Relaxed crystal structures

Ta2O5 (C2/m), relaxed in r2SCAN:
{"group": "C2/m", "cell": {"a": 38.066, "b": 3.787, "c": 6.253, "beta": 99.72}, "sites": [["Ta", "4i", 0.0236, 0, 0.2982], ["Ta", "4i", 0.0746, 0, 0.8389], ["Ta", "4i", 0.12, 0, 0.3354], ["Ta", "4i", 0.1753, 0, 0.9309], ["Ta", "4i", 0.2151, 0, 0.5366], ["O", "2a", 0, 0, 0], ["O", "4i", 0.5314, 0, 0.3328], ["O", "4i", 0.0266, 0, 0.6384], ["O", "4i", 0.5677, 0, 0.8615], ["O", "4i", 0.0702, 0, 0.1711], ["O", "4i", 0.0949, 0, 0.5793], ["O", "4i", 0.629, 0, 0.325], ["O", "4i", 0.1247, 0, 0.006], ["O", "4i", 0.6688, 0, 0.89], ["O", "4i", 0.1658, 0, 0.5754], ["O", "4i", 0.1932, 0, 0.2287], ["O", "4i", 0.2224, 0, 0.8412], ["O", "4i", 0.7299, 0, 0.5153]]}

Ta2O5 (C2/c), relaxed in r2SCAN:
{"group": "C2/c", "cell": {"a": 37.731, "b": 4.869, "c": 5.53, "beta": 94.66}, "sites": [["Ta", "8f", 0.0465, 0.2459, 0.2146], ["Ta", "8f", 0.1193, 0.2538, 0.599], ["Ta", "8f", 0.2135, 0.2542, 0.6502], ["O", "4e", 0, 0.1037, 0.25], ["O", "8f", 0.0367, 0.4453, 0.9352], ["O", "8f", 0.0678, 0.0707, 0.5528], ["O", "8f", 0.098, 0.4298, 0.2643], ["O", "8f", 0.1288, 0.0526, 0.879], ["O", "8f", 0.1664, 0.3927, 0.5811], ["O", "8f", 0.2041, 0.0523, 0.9195], ["O", "8f", 0.2348, 0.4299, 0.3391]]}

Ta2O5 (Cmc21), no spin, relaxed in r2SCAN:
{"group": "Cmc2_1", "cell": {"a": 37.575, "b": 4.906, "c": 5.435}, "sites": [["Ta", "8b", 0.0472, 0.2453, 0.1876], ["Ta", "8b", 0.1204, 0.2547, 0.5297], ["Ta", "8b", 0.2138, 0.7485, 0.9213], ["O", "4a", 0, 0.1092, 0.2332], ["O", "8b", 0.0378, 0.4434, 0.9062], ["O", "8b", 0.0685, 0.0735, 0.5121], ["O", "8b", 0.1298, 0.0587, 0.8107], ["O", "8b", 0.0991, 0.4261, 0.2022], ["O", "8b", 0.1672, 0.6094, 0.9689], ["O", "8b", 0.2031, 0.9384, 0.6353], ["O", "8b", 0.2335, 0.5864, 0.2867]]}

Ta2O5 (C2/m), relaxed in r2SCAN:
{"group": "C2/m", "cell": {"a": 50.875, "b": 3.813, "c": 9.432, "beta": 93.41}, "sites": [["Ta", "4i", 0.0377, 0, 0.0547], ["Ta", "4i", 0.0139, 0, 0.6938], ["Ta", "4i", 0.0565, 0, 0.3895], ["Ta", "4i", 0.0795, 0, 0.7397], ["Ta", "4i", 0.1294, 0, 0.4962], ["Ta", "4i", 0.1093, 0, 0.1217], ["Ta", "4i", 0.1523, 0, 0.8333], ["Ta", "4i", 0.1768, 0, 0.2176], ["Ta", "4i", 0.2262, 0, 0.9243], ["Ta", "4i", 0.2016, 0, 0.604], ["O", "2a", 0, 0, 0], ["O", "2c", 0, 0, 0.5], ["O", "4i", 0.5433, 0, 0.052], ["O", "4i", 0.5127, 0, 0.7266], ["O", "4i", 0.0241, 0, 0.251], ["O", "4i", 0.0448, 0, 0.8472], ["O", "4i", 0.5513, 0, 0.3974], ["O", "4i", 0.5808, 0, 0.7161], ["O", "4i", 0.0722, 0, 0.2015], ["O", "4i", 0.0477, 0, 0.5961], ["O", "4i", 0.0913, 0, 0.4871], ["O", "4i", 0.0921, 0, 0.9411], ["O", "4i", 0.6311, 0, 0.5063], ["O", "4i", 0.6088, 0, 0.1535], ["O", "4i", 0.1195, 0, 0.72], ["O", "4i", 0.1375, 0, 0.3007], ["O", "4i", 0.6556, 0, 0.8406], ["O", "4i", 0.6716, 0, 0.2048], ["O", "4i", 0.1632, 0, 0.615], ["O", "4i", 0.1446, 0, 0.0324], ["O", "4i", 0.1919, 0, 0.8208], ["O", "4i", 0.1953, 0, 0.3953], ["O", "4i", 0.7363, 0, 0.9592], ["O", "4i", 0.7065, 0, 0.5933], ["O", "4i", 0.2038, 0, 0.0869], ["O", "4i", 0.2348, 0, 0.7326]]}

Ta2O5 (C2/m), relaxed in r2SCAN:
{"group": "C2/m", "cell": {"a": 42.611, "b": 3.823, "c": 9.378, "beta": 104.82}, "sites": [["Ta", "4i", 0.0077, 0, 0.176], ["Ta", "4i", 0.0404, 0, 0.5478], ["Ta", "4i", 0.0997, 0, 0.3639], ["Ta", "4i", 0.0768, 0, 0.9701], ["Ta", "4i", 0.13, 0, 0.7274], ["Ta", "4i", 0.1597, 0, 0.1362], ["Ta", "4i", 0.2209, 0, 0.8973], ["Ta", "4i", 0.1899, 0, 0.5482], ["O", "4i", 0.501, 0, 0.1731], ["O", "4i", 0.5422, 0, 0.5315], ["O", "4i", 0.0311, 0, 0.0169], ["O", "4i", -0.0001, 0, 0.3771], ["O", "4i", 0.0519, 0, 0.3154], ["O", "4i", 0.0558, 0, 0.771], ["O", "4i", 0.6005, 0, 0.3739], ["O", "4i", 0.5759, 0, 1.0005], ["O", "4i", 0.0897, 0, 0.5786], ["O", "4i", 0.1115, 0, 0.1807], ["O", "4i", 0.6337, 0, 0.7382], ["O", "4i", 0.6536, 0, 0.1205], ["O", "4i", 0.1424, 0, 0.5154], ["O", "4i", 0.1204, 0, 0.9193], ["O", "4i", 0.1784, 0, 0.7559], ["O", "4i", 0.1835, 0, 0.3347], ["O", "4i", 0.7331, 0, 0.9437], ["O", "4i", 0.6956, 0, 0.5466], ["O", "4i", 0.193, 0, 0.035], ["O", "4i", 0.2312, 0, 0.7142]]}

Ta2O5 (P2/m), relaxed in r2SCAN:
{"group": "P2/m", "cell": {"a": 20.665, "b": 3.816, "c": 9.429, "beta": 92.4}, "sites": [["Ta", "2m", 0.0134, 0, 0.8335], ["Ta", "2m", 0.0805, 0, 0.5031], ["Ta", "2m", 0.1969, 0, 0.7674], ["Ta", "2m", 0.1526, 0, 0.1317], ["Ta", "2m", 0.2606, 0, 0.447], ["Ta", "2m", 0.3158, 0, 0.0756], ["Ta", "2m", 0.4386, 0, 0.3858], ["Ta", "2m", 0.3771, 0, 0.7067], ["O", "2n", 0.0003, 0.5, 0.8264], ["O", "2n", 0.0846, 0.5, 0.5237], ["O", "2n", 0.2019, 0.5, 0.7566], ["O", "2n", 0.1502, 0.5, 0.1009], ["O", "2n", 0.2677, 0.5, 0.4358], ["O", "2n", 0.3025, 0.5, 0.0825], ["O", "2n", 0.4457, 0.5, 0.3653], ["O", "2n", 0.3905, 0.5, 0.7199], ["O", "2m", 0.0615, 0, 0.0217], ["O", "2m", 0.001, 0, 0.6217], ["O", "2m", 0.1031, 0, 0.7546], ["O", "2m", 0.108, 0, 0.2996], ["O", "2m", 0.1789, 0, 0.5374], ["O", "2m", 0.2195, 0, 0.9658], ["O", "2m", 0.2834, 0, 0.6725], ["O", "2m", 0.2385, 0, 0.2416], ["O", "2m", 0.3572, 0, 0.4874], ["O", "2m", 0.3621, 0, 0.9088], ["O", "2m", 0.385, 0, 0.2115], ["O", "2m", 0.4636, 0, 0.6059]]}

Ta2O5 (Cm), relaxed in r2SCAN:
{"group": "Cm", "cell": {"a": 50.588, "b": 3.817, "c": 9.48, "beta": 93.08}, "sites": [["Ta", "2a", 0, 0, 0], ["Ta", "2a", 0.0103, 0, 0.3412], ["Ta", "2a", 0.036, 0, 0.7101], ["Ta", "2a", 0.0667, 0, 0.0898], ["Ta", "2a", 0.0849, 0, 0.449], ["Ta", "2a", 0.1089, 0, 0.782], ["Ta", "2a", 0.135, 0, 0.1786], ["Ta", "2a", 0.1587, 0, 0.5615], ["Ta", "2a", 0.1835, 0, 0.8794], ["Ta", "2a", 0.7316, 0, 0.0237], ["Ta", "2a", 0.7561, 0, 0.343], ["Ta", "2a", 0.7806, 0, 0.7267], ["Ta", "2a", 0.8057, 0, 0.1084], ["Ta", "2a", 0.8283, 0, 0.4467], ["Ta", "2a", 0.8485, 0, 0.8253], ["Ta", "2a", 0.8785, 0, 0.2069], ["Ta", "2a", 0.9002, 0, 0.5535], ["Ta", "2a", 0.9232, 0, 0.8881], ["Ta", "2a", 0.9439, 0, 0.2342], ["Ta", "2a", 0.9716, 0, 0.6234], ["O", "2a", 0.0088, 0, 0.5513], ["O", "2a", 0.029, 0, 0.1587], ["O", "2a", 0.0431, 0, 0.9146], ["O", "2a", 0.0487, 0, 0.4055], ["O", "2a", 0.0754, 0, 0.6721], ["O", "2a", 0.096, 0, 0.2541], ["O", "2a", 0.0978, 0, 0.9753], ["O", "2a", 0.1203, 0, 0.5696], ["O", "2a", 0.1488, 0, 0.7774], ["O", "2a", 0.1538, 0, 0.3504], ["O", "2a", 0.1613, 0, 0.042], ["O", "2a", 0.1918, 0, 0.6873], ["O", "2a", 0.2214, 0, 0.9899], ["O", "2a", 0.2514, 0, 0.3514], ["O", "2a", 0.2854, 0, 0.7366], ["O", "2a", 0.3026, 0, 0.1081], ["O", "2a", 0.3286, 0, 0.4396], ["O", "2a", 0.3475, 0, 0.7976], ["O", "2a", 0.3789, 0, 0.2264], ["O", "2a", 0.405, 0, 0.5454], ["O", "2a", 0.4162, 0, 0.8807], ["O", "2a", 0.4452, 0, 0.2046], ["O", "2a", 0.4702, 0, 0.6477], ["O", "2a", 0.5029, 0, 0.9913], ["O", "2a", 0.5061, 0, 0.3487], ["O", "2a", 0.5388, 0, 0.6872], ["O", "2a", 0.5659, 0, 0.1182], ["O", "2a", 0.5885, 0, 0.4612], ["O", "2a", 0.6121, 0, 0.7938], ["O", "2a", 0.6294, 0, 0.1567], ["O", "2a", 0.6632, 0, 0.548], ["O", "2a", 0.6935, 0, 0.9121], ["O", "2a", 0.7229, 0, 0.2149], ["O", "2a", 0.7536, 0, 0.8595], ["O", "2a", 0.7618, 0, 0.5497], ["O", "2a", 0.766, 0, 0.1256], ["O", "2a", 0.7948, 0, 0.332], ["O", "2a", 0.8117, 0, 0.9098], ["O", "2a", 0.8201, 0, 0.6414], ["O", "2a", 0.8383, 0, 0.223], ["O", "2a", 0.8645, 0, 0.0061], ["O", "2a", 0.8672, 0, 0.438], ["O", "2a", 0.8837, 0, 0.7337], ["O", "2a", 0.9123, 0, 0.0903], ["O", "2a", 0.9129, 0, 0.3497], ["O", "2a", 0.9342, 0, 0.6823], ["O", "2a", 0.9583, 0, 0.9486], ["O", "2a", 0.9647, 0, 0.4214], ["O", "2a", 0.9822, 0, 0.1808], ["O", "2a", 0.999, 0, 0.7887]]}
